Relaxed structures from a DFT study of the coincidence interface of Cu(111) with Si-terminated 3C-SiC(111)

They can include metastable forms and reference structures, such as a clean host or a free molecule. Learned potentials proposed many of the starting structures, and made any amorphous part.

A periodic cell (C36Cu92Si36), relaxed in r2SCAN with the first 31 atoms held:
164
Lattice="8.8487 2.1895 0 -6.3205 6.5684 0 0 0 24.6907" pbc="T T T"
Cu -1.25 2.238 0.907
Cu -0.014 4.308 0.896
Cu -2.566 4.429 0.896
Cu -3.741 6.535 0.907
Cu 1.226 6.544 0.907
Cu -6.311 6.565 0.908
Cu -1.185 6.579 0.896
Cu 1.317 2.078 0.958
Cu 3.895 2.175 0.987
Cu 6.401 2.279 0.958
Cu 2.481 4.3 0.987
Cu 5.029 4.463 0.987
Cu 3.686 6.581 0.958
Si -6.311 6.565 23.135
Si 5.916 1.463 23.162
Si -2.102 2.193 23.155
Si 0.854 2.906 23.162
Si 3.801 3.646 23.158
Si -4.214 4.379 23.162
Si -1.255 5.106 23.177
Si 1.691 5.828 23.155
Si -3.354 7.295 23.155
C 4.23 1.941 23.724
C 2.111 4.128 23.724
C 5.064 4.869 23.724
C 1.278 1.195 23.774
C 7.186 2.686 23.774
C -0.829 3.401 23.789
C -2.945 5.589 23.789
C 0.008 6.327 23.789
C 2.941 7.057 23.774
Cu -0.008 1.457 2.986
Cu 2.557 1.462 2.995
Cu 5.102 1.46 2.99
Cu 1.256 3.622 2.987
Cu -1.278 3.658 2.957
Cu 3.803 3.653 3.005
Cu 6.32 3.669 2.994
Cu 0.019 5.82 2.964
Cu 2.527 5.825 2.995
Cu -5.047 5.861 2.984
Cu -2.504 5.862 2.961
Cu 5.048 5.873 2.986
Cu 1.287 8.019 2.989
Cu 1.271 0.741 5.039
Cu -2.522 2.94 5.023
Cu -0.001 2.928 5.028
Cu 2.538 2.924 5.041
Cu 5.073 2.927 5.044
Cu 7.593 2.928 5.041
Cu -3.788 5.133 5.026
Cu -1.255 5.122 5.019
Cu 1.272 5.11 5.034
Cu 3.802 5.125 5.043
Cu -2.508 7.307 5.035
Cu 0.02 7.3 5.042
Cu 2.537 7.306 5.045
Cu 0.007 0.01 7.086
Cu -1.258 2.213 7.076
Cu 1.27 2.202 7.073
Cu 3.813 2.201 7.08
Cu 6.337 2.206 7.092
Cu -2.533 4.41 7.065
Cu 0.003 4.4 7.081
Cu 2.542 4.389 7.074
Cu 5.079 4.405 7.068
Cu -3.782 6.586 7.082
Cu -1.246 6.584 7.098
Cu 1.272 6.57 7.099
Cu 3.796 6.586 7.095
Cu 0.005 1.47 9.11
Cu 2.543 1.473 9.112
Cu -1.306 3.707 9.095
Cu 1.268 3.665 9.101
Cu 3.846 3.685 9.091
Cu 6.338 3.687 9.137
Cu -5.051 5.873 9.14
Cu -2.514 5.879 9.14
Cu 5.054 5.87 9.139
Cu 1.279 8.031 9.132
Cu 5.092 1.493 9.151
Cu 0.014 5.848 9.188
Cu 2.533 5.826 9.151
Cu -0.126 2.971 11.035
Cu 2.64 2.972 11.043
Cu 1.27 0.82 11.226
Cu 7.578 2.933 11.155
Cu -2.553 2.959 11.229
Cu 5.092 2.962 11.226
Cu 3.822 5.134 11.229
Cu -3.781 5.153 11.158
Cu 0.052 7.309 11.23
Cu 2.553 7.273 11.15
Cu -2.472 7.367 11.178
Cu 1.27 5.047 11.273
Cu -1.289 5.171 11.254
Cu 1.24 2.892 12.859
Cu -3.603 6.54 13.145
Cu 2.404 8.625 13.125
Cu -1.207 2.177 13.26
Cu 6.282 2.196 13.295
Cu 3.69 2.306 13.344
Cu 1.306 6.544 13.28
Cu 3.924 6.662 13.269
Cu -2.501 4.379 13.358
Cu 5.145 4.394 13.435
Cu -0.145 4.598 13.408
Cu -1.239 6.712 13.365
Cu 2.697 4.603 13.471
Cu 1.237 1.254 14.264
Si -4.181 4.36 15.54
Si 6.75 4.355 15.534
Si -1.248 5.098 15.542
Si 1.707 5.836 15.548
Si -0.427 7.999 15.541
Si 0.826 2.979 15.643
Si 3.803 3.643 15.554
Si -3.316 7.271 15.623
Si 2.491 8.702 15.624
C 4.228 1.944 16.23
C 7.149 2.656 16.223
C -0.861 3.399 16.24
C 2.124 4.141 16.234
C 5.072 4.851 16.219
C -2.928 5.573 16.23
C 0.016 6.311 16.223
C 2.979 7.029 16.226
C 1.267 1.21 16.273
Si 1.271 1.211 18.143
Si 4.224 1.942 18.126
Si 7.164 2.663 18.116
Si -0.844 3.398 18.129
Si 2.12 4.133 18.13
Si 5.068 4.854 18.116
Si -2.936 5.584 18.123
Si 0.012 6.315 18.113
Si 2.967 7.042 18.117
C -0.419 1.692 18.741
C 2.537 2.427 18.747
C 5.487 3.155 18.747
C 0.428 4.612 18.746
C 3.385 5.345 18.746
C -4.622 6.074 18.741
C -1.673 6.804 18.744
C 1.278 7.531 18.735
C -2.524 3.885 18.753
Si -0.415 1.697 20.632
Si 2.539 2.427 20.641
Si 5.488 3.158 20.639
Si -2.523 3.889 20.645
Si 0.429 4.613 20.642
Si 3.38 5.346 20.639
Si -4.624 6.075 20.631
Si -1.672 6.807 20.64
Si 1.274 7.534 20.626
C -6.311 6.562 21.246
C -2.093 2.186 21.258
C 0.849 2.906 21.258
C 3.802 3.644 21.252
C -4.21 4.379 21.261
C -1.255 5.103 21.273
C 1.691 5.836 21.255
C -3.361 7.287 21.256
C -0.404 8.024 21.257

A periodic cell (C36Cu92Si36), relaxed in r2SCAN with the first 31 atoms held:
164
Lattice="8.8487 2.1895 0 -6.3205 6.5684 0 0 0 24.6907" pbc="T T T"
Cu -1.25 2.238 0.907
Cu -0.014 4.308 0.896
Cu -2.566 4.429 0.896
Cu -3.741 6.535 0.907
Cu 1.226 6.544 0.907
Cu -6.311 6.565 0.908
Cu -1.185 6.579 0.896
Cu 1.317 2.078 0.958
Cu 3.895 2.175 0.987
Cu 6.401 2.279 0.958
Cu 2.481 4.3 0.987
Cu 5.029 4.463 0.987
Cu 3.686 6.581 0.958
Si -6.311 6.565 23.135
Si 5.916 1.463 23.162
Si -2.102 2.193 23.155
Si 0.854 2.906 23.162
Si 3.801 3.646 23.158
Si -4.214 4.379 23.162
Si -1.255 5.106 23.177
Si 1.691 5.828 23.155
Si -3.354 7.295 23.155
C 4.23 1.941 23.724
C 2.111 4.128 23.724
C 5.064 4.869 23.724
C 1.278 1.195 23.774
C 7.186 2.686 23.774
C -0.829 3.401 23.789
C -2.945 5.589 23.789
C 0.008 6.327 23.789
C 2.941 7.057 23.774
Cu -0.009 1.479 2.981
Cu 2.557 1.487 2.991
Cu 5.102 1.483 2.987
Cu 1.255 3.648 2.979
Cu -1.281 3.68 2.952
Cu 3.805 3.676 2.999
Cu 6.323 3.692 2.99
Cu 0.016 5.842 2.958
Cu 2.527 5.849 2.995
Cu -5.046 5.882 2.986
Cu -2.509 5.885 2.954
Cu 5.048 5.896 2.983
Cu 1.288 8.039 2.988
Cu 1.271 0.787 5.032
Cu -2.523 2.985 5.023
Cu -0.002 2.975 5.008
Cu 2.537 2.975 5.025
Cu 5.077 2.974 5.033
Cu 7.597 2.97 5.034
Cu -3.788 5.171 5.032
Cu -1.271 5.167 5.001
Cu 1.267 5.158 5.023
Cu 3.803 5.169 5.039
Cu 0.019 7.34 5.033
Cu -2.513 7.354 5.025
Cu 2.541 7.35 5.051
Cu 1.271 2.276 7.049
Cu -0.028 4.479 7.038
Cu 0.015 0.082 7.09
Cu -1.24 2.284 7.057
Cu 3.808 2.274 7.05
Cu 6.344 2.266 7.07
Cu -2.535 4.465 7.091
Cu 2.532 4.468 7.059
Cu 5.076 4.469 7.067
Cu -3.786 6.64 7.071
Cu -1.262 6.647 7.075
Cu 1.274 6.642 7.098
Cu 3.797 6.642 7.108
Cu 1.189 3.8 9.023
Cu 2.546 1.546 9.061
Cu 0.032 1.58 9.12
Cu 5.078 1.563 9.091
Cu -1.287 3.77 9.136
Cu 3.807 3.769 9.07
Cu 6.383 3.783 9.068
Cu -5.044 5.936 9.141
Cu -0.002 5.957 9.146
Cu 1.294 8.135 9.136
Cu 2.529 5.925 9.177
Cu 5.053 5.939 9.183
Cu -2.526 5.96 9.152
Cu 2.356 3.078 10.9
Cu 5.189 3.086 10.999
Cu 1.295 0.872 11.166
Cu 3.832 0.962 11.205
Cu -0.056 3.055 11.188
Cu 7.634 3.053 11.173
Cu -1.268 5.235 11.185
Cu -3.762 5.28 11.218
Cu 0.045 7.444 11.174
Cu 2.574 7.418 11.205
Cu -2.545 3.067 11.258
Cu 3.789 5.21 11.279
Cu 1.239 5.25 11.258
Cu 3.658 3.136 12.689
Cu 0.061 0.204 13.219
Cu 6.281 2.376 13.224
Cu 1.297 2.451 13.212
Cu -1.123 6.587 13.185
Cu -3.729 6.837 13.246
Cu -1.27 2.306 13.29
Cu 3.906 6.834 13.307
Cu 1.299 6.879 13.316
Cu -0.005 4.484 13.356
Cu -2.469 4.587 13.353
Cu 2.424 4.851 13.499
Cu 5.139 4.689 13.649
Cu 4.191 1.77 14.259
Si 0.839 2.901 15.527
Si -1.252 5.074 15.528
Si 2.537 8.722 15.54
Si 3.786 3.649 15.642
Si 6.765 4.338 15.566
Si 1.703 5.826 15.566
Si 4.66 6.533 15.563
Si -0.359 7.974 15.634
Si -3.43 7.21 15.676
C 1.237 1.199 16.237
C 7.184 2.646 16.235
C -0.836 3.378 16.223
C 2.101 4.11 16.231
C 5.078 4.833 16.239
C 0.015 6.275 16.236
C 2.972 7.03 16.225
C 4.216 1.908 16.279
C -2.93 5.539 16.252
Si 1.26 1.198 18.125
Si 7.176 2.651 18.124
Si -0.834 3.381 18.115
Si 2.112 4.113 18.128
Si 5.07 4.84 18.138
Si -2.936 5.561 18.136
Si 0.012 6.292 18.127
Si 2.966 7.034 18.113
Si 4.22 1.917 18.155
C -0.419 1.682 18.749
C 2.532 2.409 18.75
C 3.381 5.331 18.743
C -4.624 6.063 18.741
C 1.277 7.516 18.738
C 5.49 3.136 18.751
C -2.516 3.865 18.758
C 0.428 4.594 18.753
C -1.672 6.782 18.756
Si -0.414 1.689 20.634
Si 2.536 2.417 20.643
Si 5.489 3.149 20.645
Si -2.52 3.878 20.649
Si 0.429 4.603 20.645
Si 3.379 5.338 20.638
Si -4.625 6.068 20.63
Si -1.672 6.795 20.649
Si 1.275 7.525 20.629
C 2.537 8.744 21.248
C -2.093 2.177 21.261
C 0.849 2.898 21.262
C 3.801 3.636 21.25
C -1.254 5.094 21.276
C 1.69 5.828 21.256
C 4.64 6.561 21.259
C -3.362 7.279 21.258
C -0.403 8.015 21.26

A slab (C36Cu91Si36), relaxed in r2SCAN with the first 31 atoms held:
163
Lattice="8.8487 2.1895 0 -6.3205 6.5684 0 0 0 35.6097" pbc="T T F"
Si 5.916 1.463 14.132
Si -2.102 2.193 14.126
Si 0.854 2.906 14.132
Si 3.801 3.646 14.129
Si -4.214 4.379 14.132
Si -1.255 5.106 14.148
Si 1.691 5.828 14.126
Si -6.311 6.565 14.105
Si -3.354 7.295 14.126
C 1.278 1.195 14.745
C 4.23 1.941 14.695
C 7.186 2.686 14.745
C 2.111 4.128 14.695
C 5.064 4.869 14.695
C 2.941 7.057 14.745
C -0.829 3.401 14.76
C -2.945 5.589 14.76
C 0.008 6.327 14.76
Cu 1.317 2.078 16.619
Cu -1.25 2.238 16.568
Cu 3.895 2.175 16.648
Cu 6.401 2.279 16.619
Cu -0.014 4.308 16.557
Cu 2.48 4.3 16.648
Cu -2.566 4.429 16.557
Cu 5.029 4.463 16.648
Cu -3.741 6.535 16.568
Cu 1.226 6.544 16.568
Cu -6.311 6.565 16.569
Cu -1.185 6.579 16.557
Cu 3.686 6.581 16.619
Si -2.049 2.2 6.282
Si 1.658 5.871 6.282
Si -3.374 7.246 6.282
Si -1.255 5.106 6.462
Si -6.311 6.565 6.451
Si 5.918 1.464 6.877
Si 0.854 2.904 6.877
Si 3.801 3.646 6.857
Si 4.632 6.57 6.877
C 1.286 1.199 7.118
C 4.196 1.92 7.107
C 7.178 2.691 7.118
C -0.827 3.408 7.138
C 2.109 4.167 7.107
C 5.099 4.851 7.107
C -2.939 5.583 7.138
C 0.001 6.325 7.138
C 2.94 7.048 7.118
Si 1.271 1.207 9.053
Si 4.209 1.935 9.093
Si 7.178 2.674 9.053
Si -0.831 3.401 9.059
Si 2.116 4.149 9.093
Si 5.079 4.854 9.093
Si -2.943 5.591 9.059
Si 0.009 6.325 9.059
Si 2.954 7.056 9.053
C -0.414 1.697 9.677
C 2.528 2.431 9.686
C 5.49 3.151 9.686
C -2.511 3.889 9.686
C 0.427 4.626 9.686
C 3.386 5.356 9.686
C -4.628 6.081 9.677
C -1.681 6.802 9.686
C 1.276 7.539 9.677
Si -0.415 1.698 11.587
Si 2.536 2.427 11.604
Si 5.489 3.16 11.604
Si -2.517 3.888 11.605
Si 0.43 4.621 11.605
Si 3.378 5.351 11.604
Si -4.627 6.082 11.587
Si -1.678 6.807 11.605
Si 1.276 7.538 11.587
C -2.092 2.187 12.21
C 0.847 2.911 12.205
C 3.801 3.646 12.2
C -4.207 4.382 12.205
C -1.255 5.106 12.222
C 1.691 5.84 12.21
C -6.311 6.565 12.201
C -3.364 7.29 12.21
C -0.406 8.023 12.205
Cu -1.279 3.65 18.639
Cu 0.018 5.813 18.639
Cu -2.504 5.854 18.639
Cu -0.009 1.451 18.664
Cu 2.556 1.458 18.673
Cu 5.099 1.455 18.666
Cu 1.255 3.617 18.666
Cu 3.801 3.646 18.681
Cu 6.319 3.661 18.673
Cu 2.529 5.819 18.673
Cu -5.043 5.854 18.664
Cu 5.05 5.865 18.666
Cu 1.287 8.012 18.664
Cu 1.272 0.729 20.734
Cu -2.525 2.922 20.727
Cu -0.002 2.912 20.725
Cu 2.534 2.915 20.74
Cu 5.068 2.914 20.74
Cu 7.592 2.914 20.734
Cu -3.781 5.117 20.725
Cu -1.255 5.106 20.712
Cu 1.27 5.098 20.727
Cu 3.801 5.109 20.74
Cu -2.511 7.297 20.727
Cu 0.018 7.287 20.725
Cu 2.54 7.295 20.734
Cu -1.258 2.187 22.792
Cu 1.269 2.185 22.794
Cu 3.802 2.185 22.794
Cu 6.332 2.183 22.794
Cu -2.519 4.38 22.789
Cu 0.006 4.374 22.789
Cu 2.535 4.376 22.794
Cu 5.066 4.377 22.794
Cu -6.311 6.565 22.797
Cu -3.781 6.568 22.792
Cu -1.252 6.563 22.789
Cu 1.274 6.562 22.792
Cu 3.803 6.569 22.794
Cu 0.007 1.457 24.857
Cu 2.537 1.457 24.855
Cu 5.067 1.456 24.855
Cu -1.257 3.646 24.854
Cu 1.272 3.645 24.855
Cu 3.801 3.646 24.854
Cu 6.329 3.646 24.855
Cu -5.046 5.837 24.857
Cu -2.518 5.837 24.854
Cu 0.01 5.833 24.854
Cu 2.538 5.835 24.855
Cu 5.065 5.837 24.855
Cu 1.274 8.023 24.857
Cu 1.272 0.729 26.914
Cu -2.52 2.917 26.914
Cu 0.007 2.917 26.914
Cu 2.537 2.916 26.913
Cu 5.065 2.916 26.913
Cu 7.592 2.914 26.914
Cu -3.781 5.107 26.914
Cu -1.255 5.106 26.914
Cu 1.273 5.105 26.914
Cu 3.801 5.106 26.913
Cu -2.518 7.296 26.914
Cu 0.009 7.293 26.914
Cu 2.54 7.295 26.914
Cu -1.256 2.185 28.957
Cu 1.272 2.188 28.956
Cu 3.801 2.187 28.955
Cu 6.329 2.184 28.956
Cu -2.519 4.376 28.958
Cu 0.009 4.376 28.958
Cu 2.538 4.376 28.955
Cu 5.065 4.375 28.955
Cu -6.311 6.565 28.957
Cu -3.784 6.567 28.957
Cu -1.255 6.565 28.958
Cu 1.275 6.565 28.957
Cu 3.803 6.566 28.956

A slab (C36Cu91Si36, net moment 0.9 μB), relaxed in r2SCAN with the first 31 atoms held:
163
Lattice="8.8487 2.1895 0 -6.3205 6.5684 0 0 0 35.6097" pbc="T T F"
Si 5.916 1.463 14.132
Si -2.102 2.193 14.126
Si 0.854 2.906 14.132
Si 3.801 3.646 14.129
Si -4.214 4.379 14.132
Si -1.255 5.105 14.148
Si 1.691 5.828 14.126
Si -6.311 6.565 14.105
Si -3.354 7.295 14.126
C 1.278 1.195 14.745
C 4.23 1.941 14.695
C 7.186 2.686 14.745
C 2.111 4.127 14.695
C 5.064 4.869 14.695
C 2.941 7.057 14.745
C -0.829 3.401 14.76
C -2.944 5.589 14.76
C 0.008 6.327 14.76
Cu 1.317 2.078 16.619
Cu -1.25 2.238 16.568
Cu 3.895 2.175 16.648
Cu 6.401 2.278 16.619
Cu -0.014 4.308 16.557
Cu 2.481 4.3 16.648
Cu -2.566 4.429 16.557
Cu 5.029 4.463 16.648
Cu -3.741 6.535 16.568
Cu 1.226 6.544 16.568
Cu -6.311 6.565 16.569
Cu -1.185 6.579 16.557
Cu 3.686 6.581 16.619
Si -2.097 2.187 6.556
Si 0.852 2.919 6.552
Si 3.801 3.646 6.566
Si -4.202 4.374 6.552
Si -1.255 5.105 6.559
Si 1.693 5.836 6.556
Si -6.311 6.565 6.556
Si -3.361 7.293 6.556
Si -0.415 8.024 6.552
C 1.273 1.214 7.16
C 4.222 1.942 7.168
C 7.172 2.672 7.16
C -0.834 3.403 7.167
C 2.115 4.133 7.168
C 5.067 4.862 7.168
C -2.94 5.592 7.167
C 0.009 6.321 7.167
C 2.959 7.051 7.16
Si 1.274 1.213 9.069
Si 4.224 1.943 9.077
Si 7.172 2.673 9.069
Si -0.835 3.403 9.074
Si 2.115 4.131 9.077
Si 5.065 4.863 9.077
Si -2.939 5.593 9.074
Si 0.009 6.321 9.074
Si 2.959 7.051 9.069
C -0.412 1.699 9.689
C 2.537 2.427 9.694
C 5.489 3.16 9.694
C -2.519 3.891 9.699
C 0.429 4.618 9.699
C 3.379 5.35 9.694
C -4.627 6.079 9.689
C -1.675 6.808 9.699
C 1.274 7.539 9.689
Si -0.412 1.7 11.59
Si 2.538 2.428 11.599
Si 5.488 3.161 11.599
Si -2.521 3.892 11.604
Si 0.429 4.616 11.604
Si 3.378 5.349 11.599
Si -4.625 6.078 11.59
Si -1.673 6.809 11.604
Si 1.272 7.538 11.59
C -2.092 2.188 12.216
C 0.85 2.909 12.218
C 3.801 3.646 12.208
C -4.209 4.381 12.218
C -1.255 5.105 12.233
C 1.69 5.839 12.216
C -6.311 6.565 12.207
C -3.363 7.289 12.216
C -0.405 8.027 12.218
Cu -1.278 3.649 18.639
Cu 0.018 5.813 18.639
Cu -2.505 5.854 18.639
Cu -0.008 1.451 18.664
Cu 2.555 1.458 18.674
Cu 5.098 1.455 18.666
Cu 1.256 3.618 18.666
Cu 3.801 3.646 18.683
Cu 6.32 3.661 18.674
Cu 2.53 5.819 18.674
Cu -5.043 5.853 18.664
Cu 5.05 5.864 18.666
Cu 1.287 8.012 18.664
Cu 1.272 0.729 20.734
Cu -2.524 2.922 20.727
Cu -0.002 2.912 20.725
Cu 2.534 2.914 20.741
Cu 5.069 2.914 20.741
Cu 7.592 2.914 20.734
Cu -3.781 5.117 20.725
Cu -1.255 5.105 20.712
Cu 1.27 5.098 20.727
Cu 3.801 5.109 20.741
Cu -2.511 7.296 20.727
Cu 0.018 7.288 20.725
Cu 2.54 7.295 20.734
Cu -1.258 2.187 22.792
Cu 1.269 2.185 22.794
Cu 3.802 2.185 22.794
Cu 6.333 2.183 22.794
Cu -2.519 4.38 22.789
Cu 0.006 4.374 22.789
Cu 2.535 4.376 22.794
Cu 5.066 4.377 22.794
Cu -6.311 6.565 22.797
Cu -3.781 6.568 22.792
Cu -1.252 6.563 22.789
Cu 1.274 6.562 22.792
Cu 3.803 6.569 22.794
Cu 0.007 1.457 24.857
Cu 2.537 1.457 24.855
Cu 5.067 1.456 24.855
Cu -1.257 3.646 24.854
Cu 1.272 3.645 24.855
Cu 3.801 3.646 24.854
Cu 6.329 3.645 24.855
Cu -5.046 5.837 24.857
Cu -2.518 5.837 24.854
Cu 0.01 5.833 24.854
Cu 2.538 5.835 24.855
Cu 5.065 5.837 24.855
Cu 1.274 8.022 24.857
Cu 1.272 0.729 26.914
Cu -2.52 2.917 26.913
Cu 0.007 2.917 26.914
Cu 2.537 2.916 26.913
Cu 5.066 2.916 26.913
Cu 7.592 2.914 26.914
Cu -3.781 5.107 26.914
Cu -1.255 5.105 26.914
Cu 1.273 5.105 26.913
Cu 3.802 5.105 26.913
Cu -2.518 7.295 26.913
Cu 0.009 7.292 26.914
Cu 2.54 7.295 26.914
Cu -1.256 2.185 28.956
Cu 1.272 2.188 28.956
Cu 3.801 2.186 28.955
Cu 6.329 2.184 28.956
Cu -2.519 4.376 28.957
Cu 0.009 4.376 28.957
Cu 2.538 4.376 28.955
Cu 5.066 4.375 28.955
Cu -6.311 6.565 28.957
Cu -3.783 6.567 28.956
Cu -1.255 6.565 28.957
Cu 1.275 6.565 28.956
Cu 3.803 6.566 28.956

A periodic cell (C36Cu91Si36), relaxed in r2SCAN with the first 31 atoms held:
163
Lattice="8.8487 2.1895 0 -6.3205 6.5684 0 0 0 24.6907" pbc="T T T"
Cu -1.25 2.238 0.907
Cu -0.014 4.308 0.896
Cu -2.566 4.429 0.896
Cu -3.741 6.535 0.907
Cu 1.226 6.544 0.907
Cu -6.311 6.565 0.908
Cu -1.185 6.579 0.896
Cu 1.317 2.078 0.958
Cu 3.895 2.175 0.987
Cu 6.401 2.279 0.958
Cu 2.481 4.3 0.987
Cu 5.029 4.463 0.987
Cu 3.686 6.581 0.958
Si -6.311 6.565 23.135
Si 5.916 1.463 23.162
Si -2.102 2.193 23.155
Si 0.854 2.906 23.162
Si 3.801 3.646 23.158
Si -4.214 4.379 23.162
Si -1.255 5.106 23.177
Si 1.691 5.828 23.155
Si -3.354 7.295 23.155
C 4.23 1.941 23.724
C 2.111 4.128 23.724
C 5.064 4.869 23.724
C 1.278 1.195 23.774
C 7.186 2.686 23.774
C -0.829 3.401 23.789
C -2.945 5.589 23.789
C 0.008 6.327 23.789
C 2.941 7.057 23.774
Cu -0.008 1.451 3.002
Cu 2.557 1.457 3.011
Cu 5.1 1.456 3.004
Cu -1.279 3.65 2.977
Cu 1.255 3.616 3.004
Cu 3.801 3.646 3.02
Cu 6.32 3.663 3.011
Cu 0.018 5.813 2.977
Cu 2.528 5.819 3.011
Cu -5.044 5.853 3.002
Cu -2.504 5.855 2.977
Cu 5.049 5.866 3.004
Cu 1.287 8.013 3.002
Cu 1.273 0.73 5.068
Cu -2.528 2.925 5.064
Cu -0.004 2.912 5.062
Cu 2.535 2.912 5.075
Cu 5.07 2.916 5.075
Cu 7.591 2.914 5.068
Cu -3.78 5.119 5.062
Cu -1.255 5.106 5.052
Cu 1.27 5.094 5.064
Cu 3.799 5.109 5.075
Cu -2.507 7.298 5.064
Cu 0.019 7.286 5.062
Cu 2.54 7.294 5.068
Cu -1.265 2.19 7.126
Cu 1.27 2.186 7.126
Cu 3.808 2.188 7.13
Cu 6.332 2.183 7.126
Cu -2.521 4.382 7.132
Cu 0.005 4.371 7.132
Cu 2.536 4.369 7.13
Cu 5.061 4.38 7.13
Cu -6.311 6.565 7.121
Cu -3.775 6.573 7.126
Cu -1.249 6.564 7.132
Cu 1.276 6.555 7.126
Cu 3.803 6.569 7.126
Cu 0 1.458 9.169
Cu 2.548 1.465 9.186
Cu 5.074 1.462 9.199
Cu -1.266 3.648 9.202
Cu 1.273 3.636 9.199
Cu 3.801 3.646 9.205
Cu 6.317 3.651 9.186
Cu -5.042 5.843 9.169
Cu -2.512 5.844 9.202
Cu 0.013 5.825 9.202
Cu 2.54 5.822 9.186
Cu 5.056 5.841 9.199
Cu 1.277 8.016 9.169
Cu 1.275 0.743 11.206
Cu -0.012 2.906 11.246
Cu 7.579 2.909 11.206
Cu -3.781 5.129 11.246
Cu 0.029 7.281 11.246
Cu 2.55 7.286 11.206
Cu -2.547 2.929 11.263
Cu 2.546 2.912 11.281
Cu 5.064 2.925 11.281
Cu -1.255 5.106 11.284
Cu 1.277 5.075 11.263
Cu 3.794 5.1 11.281
Cu -2.494 7.313 11.263
Cu -6.311 6.565 13.214
Cu -1.318 2.15 13.285
Cu 6.326 2.121 13.308
Cu 1.218 2.222 13.308
Cu 1.336 6.529 13.285
Cu -3.783 6.638 13.285
Cu 3.859 6.595 13.308
Cu 3.791 2.191 13.448
Cu -2.52 4.402 13.374
Cu -0.014 4.362 13.374
Cu 2.547 4.383 13.448
Cu 5.067 4.364 13.448
Cu -1.231 6.553 13.374
Si 2.947 0.734 15.546
Si 0.839 2.936 15.548
Si -4.181 4.377 15.548
Si 6.75 4.362 15.546
Si -1.255 5.106 15.529
Si 1.707 5.842 15.546
Si -6.311 6.565 15.54
Si -0.423 8.004 15.548
Si 3.801 3.646 15.567
C 1.264 1.225 16.2
C 4.219 1.94 16.21
C 7.167 2.659 16.2
C -0.845 3.404 16.209
C 2.115 4.138 16.21
C 5.07 4.86 16.21
C -2.934 5.602 16.209
C 0.014 6.312 16.209
C 2.973 7.054 16.2
Si 1.269 1.218 18.097
Si 4.22 1.943 18.111
Si 7.17 2.667 18.097
Si -0.838 3.403 18.104
Si 2.117 4.135 18.111
Si 5.067 4.86 18.111
Si -2.938 5.596 18.104
Si 0.011 6.318 18.104
Si 2.965 7.053 18.097
C -0.417 1.698 18.724
C 2.535 2.43 18.732
C 5.488 3.157 18.732
C -2.521 3.892 18.735
C 0.429 4.616 18.735
C 3.382 5.351 18.732
C -4.625 6.084 18.724
C -1.673 6.809 18.735
C 1.277 7.535 18.724
Si -0.414 1.7 20.619
Si 2.537 2.428 20.629
Si 5.488 3.16 20.629
Si -2.522 3.892 20.634
Si 0.429 4.615 20.634
Si 3.379 5.349 20.629
Si -4.625 6.08 20.619
Si -1.672 6.809 20.634
Si 1.274 7.537 20.619
C 3.801 3.646 21.245
C -6.311 6.565 21.242
C -2.093 2.189 21.251
C 0.849 2.908 21.254
C -4.21 4.383 21.254
C -1.255 5.106 21.269
C 1.69 5.838 21.251
C -3.362 7.29 21.251
C -0.404 8.026 21.254
